Relaxed structures from a DFT study of these cases:
- aniline adsorbed on amorphous Al2O3 with 7.2 F per nm²
- the reaction aniline → NHPh* + H* (by N-H scission) on amorphous Al2O3 with 7.2 F per nm²
- the reaction F* + aniline → NHPh* + HF on amorphous Al2O3 with 7.2 F per nm²

They can include metastable forms and reference structures, such as a clean host or a free molecule. Learned potentials proposed many of the starting structures, and made any amorphous part.

A slab (Al36C6F8H13NO53), relaxed in r2SCAN+rVV10 with the first 52 atoms held:
117
Lattice="10.3634 0 0 -0.0736 10.699 0 0 0 32.5" pbc="T T F"
H 0.559 4.656 6
H 9.607 0.713 6.198
H 5.632 10.403 6.731
O 0.467 5.129 6.828
O 9.748 10.666 6.761
H 9.216 6.821 7.071
O 5.081 10.394 7.52
H 5.85 3.325 7.611
H 1.074 0.032 7.696
O 8.667 6.339 7.703
O 9.895 2.857 7.856
O 7.309 9.059 7.923
O 7.394 1.112 8.008
O 5.21 2.731 8.013
O 2.407 3.369 8.13
Al 9.449 4.684 8.081
Al 1.776 5.05 8.104
O 2.843 6.349 8.106
Al 8.641 10.293 8.097
O 1.708 0.529 8.281
Al 1.059 2.227 8.485
Al 5.694 1.061 8.626
O 7.882 4.029 8.639
O 9.609 8.793 8.656
Al 8.473 2.212 8.85
Al 5.698 9.097 8.78
Al 8.071 7.672 8.858
O 3.776 9.044 9.201
Al 3.864 3.176 9.336
O 0.419 4.942 9.326
O 9.387 0.712 9.424
Al 3.141 7.388 9.432
O 4.031 1.361 9.509
O 6.329 7.542 9.528
Al 2.936 10.63 9.5
O 5.972 10.427 9.972
Al 6.879 4.149 10.114
O 0.801 2.328 10.245
O 5.134 4.168 10.174
Al 10.305 8.272 10.16
O 1.593 7.613 10.329
O 9.011 7.104 10.36
O 7.605 2.534 10.503
O 2.728 4.054 10.619
Al 0.226 0.58 10.739
O 4.096 6.629 10.674
Al 0.954 4.024 10.782
O 1.936 10.629 10.955
O 7.274 5.504 11.122
Al 5.875 6.843 11.183
O 9.971 9.604 11.252
Al 4.009 4.947 11.604
Al 8.876 5.945 11.703
Al 5.901 10.093 11.683
O 10.067 4.61 11.88
Al 8.141 1.839 12.036
Al 1.989 7.243 12.042
O 9.813 1.253 12.24
O 6.35 8.372 12.202
O 7.028 0.556 12.477
O 2.479 5.63 12.519
O 5.216 5.716 12.638
O 0.312 7.449 12.66
Al 2.602 10.427 12.693
O 4.469 10.544 12.668
Al 10.083 9.145 12.905
O 2.766 8.537 12.979
O 8.068 3.229 13.106
O 2.314 1.424 13.345
O 5.25 2.457 13.318
O 8.628 5.928 13.515
O 0.896 10.192 13.604
Al 9.559 4.295 13.702
Al 0.455 1.213 13.771
Al 5.743 0.687 13.941
F 0.428 3.007 13.884
Al 7.06 8.438 13.931
O 8.847 8.543 13.968
Al 3.635 2.327 14.055
Al 6.673 3.143 14.2
Al 2.277 5.229 14.261
Al 9.974 6.956 14.349
Al 5.144 5.924 14.381
O 3.266 3.895 14.549
O 0.57 5.438 14.469
Al 2.772 8.136 14.722
O 6.616 9.962 14.651
O 3.482 6.526 14.828
O 6.492 7.037 14.817
O 6.19 4.617 14.967
F 4.288 1.038 15.081
O 9.516 1.187 15.108
O 6.851 1.664 15.115
F 1.071 7.879 15.161
O 8.765 4.113 15.368
Al 7.659 5.624 15.393
Al 7.929 0.329 15.525
F 3.418 9.337 15.629
F 9.026 6.751 15.866
Al 9.482 2.696 16.181
F 0.705 2.971 16.619
F 8.131 10.174 16.917
N 7.167 5.517 17.361
F 8.435 2.396 17.45
H 5.147 3.78 17.537
H 7.379 4.553 17.632
C 4.84 4.807 17.705
C 5.782 5.828 17.672
H 6.148 7.947 17.8
H 2.766 4.323 17.947
C 3.505 5.116 17.939
H 7.786 6.119 17.9
C 5.409 7.154 17.861
C 3.123 6.438 18.146
C 4.075 7.452 18.108
H 2.084 6.678 18.334
H 3.782 8.484 18.253

A slab (Al36C6F8H13NO53), relaxed in r2SCAN+rVV10 with the first 52 atoms held:
117
Lattice="10.3634 0 0 -0.0736 10.699 0 0 0 32.5" pbc="T T F"
H 0.559 4.656 6
H 9.607 0.713 6.198
H 5.632 10.403 6.731
O 0.467 5.129 6.828
O 9.748 10.666 6.761
H 9.216 6.821 7.071
O 5.081 10.394 7.52
H 5.85 3.325 7.611
H 1.074 0.032 7.696
O 8.667 6.339 7.703
O 9.895 2.857 7.856
O 7.309 9.059 7.923
O 7.394 1.112 8.008
O 5.21 2.731 8.013
O 2.407 3.369 8.13
Al 9.449 4.684 8.081
Al 1.776 5.05 8.104
O 2.843 6.349 8.106
Al 8.641 10.293 8.097
O 1.708 0.529 8.281
Al 1.059 2.227 8.485
Al 5.694 1.061 8.626
O 7.882 4.029 8.639
O 9.609 8.793 8.656
Al 8.473 2.212 8.85
Al 5.698 9.097 8.78
Al 8.071 7.672 8.858
O 3.776 9.044 9.201
Al 3.864 3.176 9.336
O 0.419 4.942 9.326
O 9.387 0.712 9.424
Al 3.141 7.388 9.432
O 4.031 1.361 9.509
O 6.329 7.542 9.528
Al 2.936 10.63 9.5
O 5.972 10.427 9.972
Al 6.879 4.149 10.114
O 0.801 2.328 10.245
O 5.134 4.168 10.174
Al 10.305 8.272 10.16
O 1.593 7.613 10.329
O 9.011 7.104 10.36
O 7.605 2.534 10.503
O 2.728 4.054 10.619
Al 0.226 0.58 10.739
O 4.096 6.629 10.674
Al 0.954 4.024 10.782
O 1.936 10.629 10.955
O 7.274 5.504 11.122
Al 5.875 6.843 11.183
O 9.971 9.604 11.252
Al 4.009 4.947 11.604
Al 8.876 5.945 11.703
Al 5.901 10.092 11.683
O 10.066 4.611 11.879
Al 8.141 1.838 12.035
Al 1.99 7.243 12.042
O 9.813 1.253 12.241
O 6.351 8.371 12.202
O 7.028 0.556 12.477
O 2.479 5.63 12.518
O 5.216 5.716 12.638
O 0.312 7.45 12.66
Al 2.602 10.427 12.692
O 4.47 10.544 12.668
Al 10.083 9.146 12.905
O 2.767 8.537 12.98
O 8.068 3.229 13.106
O 2.314 1.424 13.344
O 5.251 2.456 13.318
O 8.628 5.929 13.514
O 0.895 10.192 13.605
Al 9.559 4.295 13.701
Al 0.455 1.213 13.772
Al 5.743 0.687 13.94
F 0.428 3.007 13.882
Al 7.061 8.437 13.932
O 8.847 8.543 13.968
Al 3.635 2.327 14.053
Al 6.673 3.142 14.198
Al 2.277 5.228 14.261
Al 9.974 6.956 14.349
Al 5.145 5.924 14.381
O 3.267 3.895 14.546
O 0.57 5.438 14.468
Al 2.773 8.135 14.723
O 6.616 9.962 14.65
O 3.482 6.524 14.828
O 6.491 7.037 14.819
O 6.191 4.617 14.964
F 4.287 1.036 15.079
O 9.516 1.188 15.109
O 6.851 1.663 15.115
F 1.071 7.879 15.162
O 8.766 4.114 15.367
Al 7.659 5.624 15.393
Al 7.928 0.328 15.524
F 3.423 9.33 15.634
F 9.025 6.751 15.867
Al 9.483 2.698 16.182
F 0.708 2.969 16.615
F 8.13 10.182 16.92
N 7.168 5.513 17.362
F 8.439 2.412 17.457
H 5.204 3.716 17.537
H 7.408 4.556 17.635
C 4.864 4.732 17.703
C 5.774 5.783 17.671
H 6.073 7.911 17.8
H 2.804 4.185 17.936
C 3.519 5 17.932
H 7.768 6.135 17.898
C 5.359 7.096 17.859
C 3.096 6.308 18.138
C 4.015 7.352 18.104
H 3.69 8.374 18.249
H 2.048 6.515 18.322

A slab (Al36C6F8H13NO53), relaxed in r2SCAN+rVV10 with the first 52 atoms held:
117
Lattice="10.3634 0 0 -0.0736 10.699 0 0 0 32.5" pbc="T T F"
H 0.559 4.656 6
H 9.607 0.713 6.198
H 5.632 10.403 6.731
O 0.467 5.129 6.828
O 9.748 10.666 6.761
H 9.216 6.821 7.071
O 5.081 10.394 7.52
H 5.85 3.325 7.611
H 1.074 0.032 7.696
O 8.667 6.339 7.703
O 9.895 2.857 7.856
O 7.309 9.059 7.923
O 7.394 1.112 8.008
O 5.21 2.731 8.013
O 2.407 3.369 8.13
Al 9.449 4.684 8.081
Al 1.776 5.05 8.104
O 2.843 6.349 8.106
Al 8.641 10.293 8.097
O 1.708 0.529 8.281
Al 1.059 2.227 8.485
Al 5.694 1.061 8.626
O 7.882 4.029 8.639
O 9.609 8.793 8.656
Al 8.473 2.212 8.85
Al 5.698 9.097 8.78
Al 8.071 7.672 8.858
O 3.776 9.044 9.201
Al 3.864 3.176 9.336
O 0.419 4.942 9.326
O 9.387 0.712 9.424
Al 3.141 7.388 9.432
O 4.031 1.361 9.509
O 6.329 7.542 9.528
Al 2.936 10.63 9.5
O 5.972 10.427 9.972
Al 6.879 4.149 10.114
O 0.801 2.328 10.245
O 5.134 4.168 10.174
Al 10.305 8.272 10.16
O 1.593 7.613 10.329
O 9.011 7.104 10.36
O 7.605 2.534 10.503
O 2.728 4.054 10.619
Al 0.226 0.58 10.739
O 4.096 6.629 10.674
Al 0.954 4.024 10.782
O 1.936 10.629 10.955
O 7.274 5.504 11.122
Al 5.875 6.843 11.183
O 9.971 9.604 11.252
Al 4.009 4.947 11.604
Al 8.876 5.945 11.704
Al 5.9 10.093 11.683
O 10.067 4.61 11.88
Al 8.141 1.84 12.036
Al 1.989 7.242 12.042
O 9.813 1.254 12.24
O 6.35 8.372 12.202
O 7.026 0.558 12.476
O 2.479 5.629 12.52
O 5.216 5.715 12.639
O 0.311 7.448 12.66
Al 2.602 10.427 12.693
O 4.469 10.545 12.668
Al 10.083 9.145 12.905
O 2.766 8.536 12.978
O 8.066 3.231 13.106
O 2.314 1.424 13.345
O 5.247 2.46 13.318
O 8.627 5.928 13.515
O 0.895 10.192 13.604
Al 9.559 4.295 13.702
Al 0.455 1.212 13.771
Al 5.742 0.689 13.94
F 0.428 3.007 13.885
Al 7.061 8.439 13.932
O 8.847 8.543 13.968
Al 3.633 2.329 14.056
Al 6.67 3.145 14.198
Al 2.277 5.229 14.262
Al 9.973 6.956 14.349
Al 5.145 5.927 14.382
O 0.569 5.439 14.469
O 3.262 3.894 14.557
O 6.616 9.964 14.65
Al 2.77 8.138 14.722
O 3.481 6.528 14.828
O 6.493 7.037 14.817
O 6.188 4.618 14.969
F 4.288 1.041 15.082
O 9.516 1.187 15.108
O 6.85 1.666 15.112
F 1.07 7.879 15.161
O 8.764 4.113 15.368
Al 7.659 5.624 15.394
Al 7.927 0.332 15.526
F 3.414 9.343 15.624
F 9.024 6.752 15.867
Al 9.48 2.695 16.181
F 0.699 2.972 16.626
F 8.126 10.178 16.919
F 8.429 2.388 17.445
N 7.171 5.504 17.361
H 5.096 3.829 17.521
H 7.355 4.531 17.619
C 4.822 4.863 17.7
C 5.796 5.854 17.677
H 6.23 7.959 17.824
H 2.735 4.442 17.937
C 3.498 5.213 17.936
H 7.808 6.079 17.908
C 5.466 7.189 17.877
C 4.141 7.528 18.125
C 3.158 6.544 18.154
H 2.126 6.817 18.342
H 3.881 8.567 18.276

A slab (Al36C6F8H13NO53), relaxed in r2SCAN+rVV10 with the first 52 atoms held:
117
Lattice="10.3634 0 0 -0.0736 10.699 0 0 0 32.5" pbc="T T F"
H 0.559 4.656 6
H 9.607 0.713 6.198
H 5.632 10.403 6.731
O 0.467 5.129 6.828
O 9.748 10.666 6.761
H 9.216 6.821 7.071
O 5.081 10.394 7.52
H 5.85 3.325 7.611
H 1.074 0.032 7.696
O 8.667 6.339 7.703
O 9.895 2.857 7.856
O 7.309 9.059 7.923
O 7.394 1.112 8.008
O 5.21 2.731 8.013
O 2.407 3.369 8.13
Al 9.449 4.684 8.081
Al 1.776 5.05 8.104
O 2.843 6.349 8.106
Al 8.641 10.293 8.097
O 1.708 0.529 8.281
Al 1.059 2.227 8.485
Al 5.694 1.061 8.626
O 7.882 4.029 8.639
O 9.609 8.793 8.656
Al 8.473 2.212 8.85
Al 5.698 9.097 8.78
Al 8.071 7.672 8.858
O 3.776 9.044 9.201
Al 3.864 3.176 9.336
O 0.419 4.942 9.326
O 9.387 0.712 9.424
Al 3.141 7.388 9.432
O 4.031 1.361 9.509
O 6.329 7.542 9.528
Al 2.936 10.63 9.5
O 5.972 10.427 9.972
Al 6.879 4.149 10.114
O 0.801 2.328 10.245
O 5.134 4.168 10.174
Al 10.305 8.272 10.16
O 1.593 7.613 10.329
O 9.011 7.104 10.36
O 7.605 2.534 10.503
O 2.728 4.054 10.619
Al 0.226 0.58 10.739
O 4.096 6.629 10.674
Al 0.954 4.024 10.782
O 1.936 10.629 10.955
O 7.274 5.504 11.122
Al 5.875 6.843 11.183
O 9.971 9.604 11.252
Al 4.009 4.947 11.604
Al 8.878 5.936 11.704
Al 5.891 10.097 11.681
O 10.067 4.594 11.89
Al 8.13 1.849 12.047
Al 1.999 7.241 12.043
O 9.808 1.269 12.229
O 6.34 8.383 12.205
O 7.008 0.569 12.472
O 2.479 5.621 12.525
O 5.212 5.713 12.645
O 0.322 7.444 12.659
Al 2.6 10.438 12.679
O 4.457 10.559 12.657
Al 10.084 9.14 12.904
O 2.778 8.538 12.987
O 8.045 3.239 13.125
O 2.291 1.438 13.324
O 5.211 2.498 13.325
O 8.623 5.915 13.512
O 0.907 10.185 13.592
Al 9.531 4.296 13.725
Al 0.443 1.202 13.751
Al 5.744 0.699 13.933
Al 7.06 8.482 13.943
O 8.844 8.527 13.946
F 0.391 2.999 13.97
Al 3.606 2.327 14.066
Al 6.635 3.176 14.214
Al 2.257 5.216 14.264
Al 9.955 6.952 14.335
Al 5.146 5.957 14.383
O 0.55 5.432 14.479
O 3.183 3.858 14.626
Al 2.759 8.129 14.721
O 6.595 9.992 14.679
O 3.464 6.514 14.828
O 6.495 7.059 14.796
O 6.167 4.651 15.01
F 4.253 1.004 15.058
O 9.511 1.145 15.052
O 6.81 1.68 15.089
F 1.063 7.88 15.157
O 8.708 4.095 15.42
Al 7.626 5.645 15.455
Al 7.907 0.394 15.66
F 3.47 9.2 15.748
F 9.018 6.744 15.856
Al 9.408 2.619 16.134
F 8.147 9.882 16.787
F 0.486 2.941 16.879
F 8.297 1.765 17.137
H 5.12 8.572 17.257
H 6.819 8.585 17.402
H 3.777 6.599 17.619
N 5.949 8.096 17.582
C 4.704 6.043 17.691
C 7.128 5.988 17.74
C 5.925 6.751 17.661
H 3.724 4.168 17.903
C 4.682 4.676 17.884
H 8.055 6.522 17.916
C 7.062 4.609 18.041
C 5.858 3.94 18.073
H 5.825 2.873 18.246
H 7.985 4.076 18.235

A slab (Al36C6F8H13NO53), relaxed in r2SCAN+rVV10 with the first 52 atoms held:
117
Lattice="10.3634 0 0 -0.0736 10.699 0 0 0 32.5" pbc="T T F"
H 0.559 4.656 6
H 9.607 0.713 6.198
H 5.632 10.403 6.731
O 0.467 5.129 6.828
O 9.748 10.666 6.761
H 9.216 6.821 7.071
O 5.081 10.394 7.52
H 5.85 3.325 7.611
H 1.074 0.032 7.696
O 8.667 6.339 7.703
O 9.895 2.857 7.856
O 7.309 9.059 7.923
O 7.394 1.112 8.008
O 5.21 2.731 8.013
O 2.407 3.369 8.13
Al 9.449 4.684 8.081
Al 1.776 5.05 8.104
O 2.843 6.349 8.106
Al 8.641 10.293 8.097
O 1.708 0.529 8.281
Al 1.059 2.227 8.485
Al 5.694 1.061 8.626
O 7.882 4.029 8.639
O 9.609 8.793 8.656
Al 8.473 2.212 8.85
Al 5.698 9.097 8.78
Al 8.071 7.672 8.858
O 3.776 9.044 9.201
Al 3.864 3.176 9.336
O 0.419 4.942 9.326
O 9.387 0.712 9.424
Al 3.141 7.388 9.432
O 4.031 1.361 9.509
O 6.329 7.542 9.528
Al 2.936 10.63 9.5
O 5.972 10.427 9.972
Al 6.879 4.149 10.114
O 0.801 2.328 10.245
O 5.134 4.168 10.174
Al 10.305 8.272 10.16
O 1.593 7.613 10.329
O 9.011 7.104 10.36
O 7.605 2.534 10.503
O 2.728 4.054 10.619
Al 0.226 0.58 10.739
O 4.096 6.629 10.674
Al 0.954 4.024 10.782
O 1.936 10.629 10.955
O 7.274 5.504 11.122
Al 5.875 6.843 11.183
O 9.971 9.604 11.252
Al 4.009 4.947 11.604
Al 8.876 5.944 11.703
Al 5.901 10.092 11.683
O 10.067 4.61 11.879
Al 8.141 1.839 12.035
Al 1.989 7.243 12.042
O 9.812 1.253 12.241
O 6.351 8.371 12.203
O 7.027 0.556 12.476
O 2.479 5.63 12.519
O 5.216 5.716 12.639
O 0.311 7.449 12.66
Al 2.601 10.427 12.692
O 4.469 10.544 12.668
Al 10.082 9.145 12.905
O 2.765 8.537 12.98
O 8.066 3.23 13.105
O 2.313 1.424 13.344
O 5.246 2.459 13.313
O 8.627 5.929 13.514
O 0.895 10.192 13.606
Al 9.559 4.295 13.701
Al 0.453 1.212 13.772
Al 5.74 0.688 13.938
F 0.427 3.006 13.884
Al 7.06 8.438 13.932
O 8.846 8.543 13.968
Al 3.633 2.328 14.053
Al 6.668 3.144 14.193
Al 2.277 5.229 14.262
Al 9.973 6.956 14.348
Al 5.144 5.926 14.382
O 0.57 5.439 14.468
O 3.264 3.895 14.551
O 6.615 9.962 14.649
Al 2.77 8.137 14.724
O 3.481 6.526 14.83
O 6.492 7.037 14.82
O 6.19 4.617 14.965
F 4.287 1.04 15.079
O 9.513 1.187 15.109
O 6.848 1.666 15.11
F 1.069 7.88 15.161
O 8.769 4.114 15.365
Al 7.659 5.621 15.394
Al 7.924 0.332 15.524
F 3.417 9.336 15.632
F 9.024 6.751 15.867
Al 9.481 2.697 16.181
F 0.705 2.963 16.618
F 8.117 10.194 16.927
N 7.175 5.49 17.361
F 8.43 2.414 17.452
H 5.146 3.763 17.535
H 7.382 4.52 17.615
C 4.845 4.79 17.708
C 5.793 5.807 17.676
H 6.172 7.923 17.81
H 2.77 4.318 17.949
C 3.513 5.106 17.945
H 7.799 6.076 17.911
C 5.429 7.134 17.87
C 4.096 7.438 18.121
C 3.14 6.429 18.158
H 2.103 6.676 18.349
H 3.809 8.471 18.271

A slab (Al36C6F8H13NO53), relaxed in r2SCAN+rVV10 with the first 52 atoms held:
117
Lattice="10.3634 0 0 -0.0736 10.699 0 0 0 32.5" pbc="T T F"
H 0.559 4.656 6
H 9.607 0.713 6.198
H 5.632 10.403 6.731
O 0.467 5.129 6.828
O 9.748 10.666 6.761
H 9.216 6.821 7.071
O 5.081 10.394 7.52
H 5.85 3.325 7.611
H 1.074 0.032 7.696
O 8.667 6.339 7.703
O 9.895 2.857 7.856
O 7.309 9.059 7.923
O 7.394 1.112 8.008
O 5.21 2.731 8.013
O 2.407 3.369 8.13
Al 9.449 4.684 8.081
Al 1.776 5.05 8.104
O 2.843 6.349 8.106
Al 8.641 10.293 8.097
O 1.708 0.529 8.281
Al 1.059 2.227 8.485
Al 5.694 1.061 8.626
O 7.882 4.029 8.639
O 9.609 8.793 8.656
Al 8.473 2.212 8.85
Al 5.698 9.097 8.78
Al 8.071 7.672 8.858
O 3.776 9.044 9.201
Al 3.864 3.176 9.336
O 0.419 4.942 9.326
O 9.387 0.712 9.424
Al 3.141 7.388 9.432
O 4.031 1.361 9.509
O 6.329 7.542 9.528
Al 2.936 10.63 9.5
O 5.972 10.427 9.972
Al 6.879 4.149 10.114
O 0.801 2.328 10.245
O 5.134 4.168 10.174
Al 10.305 8.272 10.16
O 1.593 7.613 10.329
O 9.011 7.104 10.36
O 7.605 2.534 10.503
O 2.728 4.054 10.619
Al 0.226 0.58 10.739
O 4.096 6.629 10.674
Al 0.954 4.024 10.782
O 1.936 10.629 10.955
O 7.274 5.504 11.122
Al 5.875 6.843 11.183
O 9.971 9.604 11.252
Al 4.009 4.947 11.604
Al 8.878 5.943 11.709
Al 5.894 10.096 11.685
O 10.066 4.6 11.889
Al 8.134 1.846 12.043
Al 1.988 7.235 12.04
O 9.812 1.27 12.224
O 6.344 8.38 12.209
O 7.01 0.572 12.473
O 2.476 5.617 12.523
O 5.208 5.716 12.646
O 0.311 7.433 12.658
Al 2.603 10.43 12.681
O 4.461 10.555 12.668
Al 10.083 9.133 12.904
O 2.77 8.531 12.975
O 8.053 3.233 13.122
O 2.302 1.433 13.33
O 5.218 2.49 13.334
O 8.616 5.91 13.521
O 0.907 10.183 13.584
Al 0.453 1.202 13.74
Al 9.533 4.293 13.72
Al 5.749 0.694 13.945
F 0.405 3.005 13.947
Al 7.06 8.476 13.955
O 8.845 8.518 13.952
Al 3.612 2.331 14.07
Al 6.65 3.161 14.216
Al 2.253 5.22 14.258
Al 5.142 5.959 14.385
Al 9.943 6.951 14.352
O 0.547 5.432 14.486
O 3.172 3.859 14.636
Al 2.746 8.137 14.713
O 6.604 9.992 14.673
O 3.456 6.521 14.829
O 6.485 7.059 14.814
O 9.53 1.155 15.039
O 6.168 4.64 14.985
F 4.262 1.03 15.085
O 6.828 1.673 15.106
F 1.049 7.877 15.156
O 8.717 4.085 15.417
Al 7.618 5.633 15.448
Al 7.933 0.374 15.646
F 3.415 9.274 15.685
F 9 6.719 15.879
Al 9.442 2.619 16.123
F 0.557 2.95 16.823
F 8.23 9.883 16.753
F 8.371 1.777 17.162
H 2.832 3.367 17.425
H 5.359 7.328 17.392
H 3.499 5.719 17.46
C 5.562 6.274 17.547
C 4.52 5.379 17.583
C 6.903 5.844 17.689
H 3.953 2.124 17.777
N 3.749 3.108 17.755
C 4.763 3.998 17.781
H 7.676 6.584 17.874
C 6.084 3.581 18.045
C 7.116 4.491 18.027
H 6.286 2.537 18.246
H 8.118 4.154 18.27

A slab (Al36C6F7H12NO53), relaxed in r2SCAN+rVV10 with the first 52 atoms held:
115
Lattice="10.3634 0 0 -0.0736 10.699 0 0 0 32.5" pbc="T T F"
H 0.559 4.656 6
H 9.607 0.713 6.198
H 5.632 10.403 6.731
O 0.467 5.129 6.828
O 9.748 10.666 6.761
H 9.216 6.821 7.071
O 5.081 10.394 7.52
H 5.85 3.325 7.611
H 1.074 0.032 7.696
O 8.667 6.339 7.703
O 9.895 2.857 7.856
O 7.309 9.059 7.923
O 7.394 1.112 8.008
O 5.21 2.731 8.013
O 2.407 3.369 8.13
Al 9.449 4.684 8.081
Al 1.776 5.05 8.104
O 2.843 6.349 8.106
Al 8.641 10.293 8.097
O 1.708 0.529 8.281
Al 1.059 2.227 8.485
Al 5.694 1.061 8.626
O 7.882 4.029 8.639
O 9.609 8.793 8.656
Al 8.473 2.212 8.85
Al 5.698 9.097 8.78
Al 8.071 7.672 8.858
O 3.776 9.044 9.201
Al 3.864 3.176 9.336
O 0.419 4.942 9.326
O 9.387 0.712 9.424
Al 3.141 7.388 9.432
O 4.031 1.361 9.509
O 6.329 7.542 9.528
Al 2.936 10.63 9.5
O 5.972 10.427 9.972
Al 6.879 4.149 10.114
O 0.801 2.328 10.245
O 5.134 4.168 10.174
Al 10.305 8.272 10.16
O 1.593 7.613 10.329
O 9.011 7.104 10.36
O 7.605 2.534 10.503
O 2.728 4.054 10.619
Al 0.226 0.58 10.739
O 4.096 6.629 10.674
Al 0.954 4.024 10.782
O 1.936 10.629 10.955
O 7.274 5.504 11.122
Al 5.875 6.843 11.183
O 9.971 9.604 11.252
Al 4.009 4.947 11.604
Al 8.882 5.938 11.687
Al 5.898 10.084 11.682
O 10.06 4.599 11.877
Al 8.132 1.831 12.042
Al 1.978 7.251 12.042
O 9.815 1.27 12.221
O 6.341 8.369 12.212
O 7.033 0.536 12.474
O 2.464 5.645 12.512
O 5.221 5.695 12.646
O 0.292 7.438 12.655
Al 2.601 10.428 12.685
O 4.464 10.541 12.66
Al 10.057 9.141 12.907
O 2.754 8.543 12.98
O 8.063 3.23 13.121
O 2.312 1.426 13.332
O 5.255 2.456 13.276
O 8.616 5.884 13.509
O 0.891 10.181 13.588
Al 0.453 1.201 13.746
Al 9.586 4.253 13.69
Al 5.747 0.669 13.941
F 0.471 3.007 13.884
O 8.825 8.487 13.948
Al 3.644 2.342 14.011
Al 7.033 8.467 13.969
Al 6.643 3.127 14.197
Al 2.27 5.254 14.265
O 3.352 3.961 14.42
O 0.548 5.431 14.441
Al 5.097 5.879 14.392
Al 9.967 6.964 14.358
Al 2.746 8.159 14.722
O 6.579 9.972 14.695
O 3.466 6.557 14.823
O 6.473 7.007 14.786
O 9.506 1.173 15.009
O 6.211 4.613 15.021
F 4.265 1.057 15.056
O 6.815 1.653 15.083
Al 7.694 5.624 15.119
F 1.039 7.868 15.163
O 8.775 4.085 15.401
Al 7.928 0.385 15.661
F 3.342 9.353 15.669
F 8.941 6.675 15.861
Al 9.443 2.608 16.151
F 8.333 9.853 16.679
N 0.722 2.616 16.914
H 1.014 1.665 17.115
F 8.288 1.753 17.109
H 0.496 5.268 17.149
C 1.725 3.502 17.259
C 1.496 4.888 17.322
H 3.218 1.97 17.517
C 3.02 3.038 17.553
C 2.525 5.759 17.661
H 2.312 6.821 17.738
C 4.04 3.917 17.876
C 3.808 5.289 17.928
H 5.026 3.522 18.092
H 4.597 5.977 18.205

A slab (Al36C6F7H12NO53), relaxed in r2SCAN+rVV10 with the first 52 atoms held:
115
Lattice="10.3634 0 0 -0.0736 10.699 0 0 0 32.5" pbc="T T F"
H 0.559 4.656 6
H 9.607 0.713 6.198
H 5.632 10.403 6.731
O 0.467 5.129 6.828
O 9.748 10.666 6.761
H 9.216 6.821 7.071
O 5.081 10.394 7.52
H 5.85 3.325 7.611
H 1.074 0.032 7.696
O 8.667 6.339 7.703
O 9.895 2.857 7.856
O 7.309 9.059 7.923
O 7.394 1.112 8.008
O 5.21 2.731 8.013
O 2.407 3.369 8.13
Al 9.449 4.684 8.081
Al 1.776 5.05 8.104
O 2.843 6.349 8.106
Al 8.641 10.293 8.097
O 1.708 0.529 8.281
Al 1.059 2.227 8.485
Al 5.694 1.061 8.626
O 7.882 4.029 8.639
O 9.609 8.793 8.656
Al 8.473 2.212 8.85
Al 5.698 9.097 8.78
Al 8.071 7.672 8.858
O 3.776 9.044 9.201
Al 3.864 3.176 9.336
O 0.419 4.942 9.326
O 9.387 0.712 9.424
Al 3.141 7.388 9.432
O 4.031 1.361 9.509
O 6.329 7.542 9.528
Al 2.936 10.63 9.5
O 5.972 10.427 9.972
Al 6.879 4.149 10.114
O 0.801 2.328 10.245
O 5.134 4.168 10.174
Al 10.305 8.272 10.16
O 1.593 7.613 10.329
O 9.011 7.104 10.36
O 7.605 2.534 10.503
O 2.728 4.054 10.619
Al 0.226 0.58 10.739
O 4.096 6.629 10.674
Al 0.954 4.024 10.782
O 1.936 10.629 10.955
O 7.274 5.504 11.122
Al 5.875 6.843 11.183
O 9.971 9.604 11.252
Al 4.009 4.947 11.604
Al 8.882 5.939 11.687
Al 5.897 10.085 11.682
O 10.059 4.601 11.875
Al 8.131 1.832 12.042
Al 1.978 7.249 12.043
O 9.812 1.268 12.222
O 6.341 8.37 12.212
O 7.031 0.538 12.475
O 2.467 5.642 12.515
O 5.22 5.695 12.647
O 0.292 7.437 12.654
Al 2.602 10.424 12.686
O 4.464 10.541 12.664
Al 10.058 9.141 12.906
O 2.755 8.537 12.985
O 8.061 3.232 13.119
O 2.313 1.422 13.33
O 5.253 2.46 13.28
O 8.615 5.886 13.508
O 0.891 10.181 13.587
Al 0.456 1.203 13.744
Al 9.584 4.255 13.688
Al 5.75 0.671 13.945
F 0.471 3.01 13.867
O 8.827 8.488 13.948
Al 3.642 2.338 14.012
Al 7.036 8.473 13.969
Al 6.644 3.131 14.198
Al 2.267 5.248 14.267
O 3.333 3.946 14.442
O 0.546 5.431 14.439
Al 5.1 5.889 14.393
Al 9.967 6.964 14.357
Al 2.745 8.152 14.729
O 6.585 9.977 14.698
O 3.465 6.547 14.831
O 6.474 7.012 14.785
O 9.52 1.182 15.017
O 6.207 4.618 15.022
F 4.268 1.058 15.061
O 6.821 1.658 15.083
Al 7.694 5.626 15.118
F 1.037 7.869 15.161
O 8.771 4.088 15.397
Al 7.938 0.395 15.667
F 3.346 9.349 15.668
F 8.939 6.679 15.86
Al 9.454 2.621 16.155
F 8.339 9.86 16.681
N 0.737 2.684 16.904
H 1.082 1.75 17.101
F 8.298 1.761 17.109
H 0.336 5.313 17.154
C 1.671 3.629 17.294
C 1.35 4.995 17.365
H 3.255 2.197 17.581
C 2.983 3.248 17.625
C 2.305 5.93 17.747
H 2.018 6.974 17.823
C 3.929 4.189 17.998
C 3.604 5.542 18.058
H 4.93 3.857 18.249
H 4.338 6.276 18.367
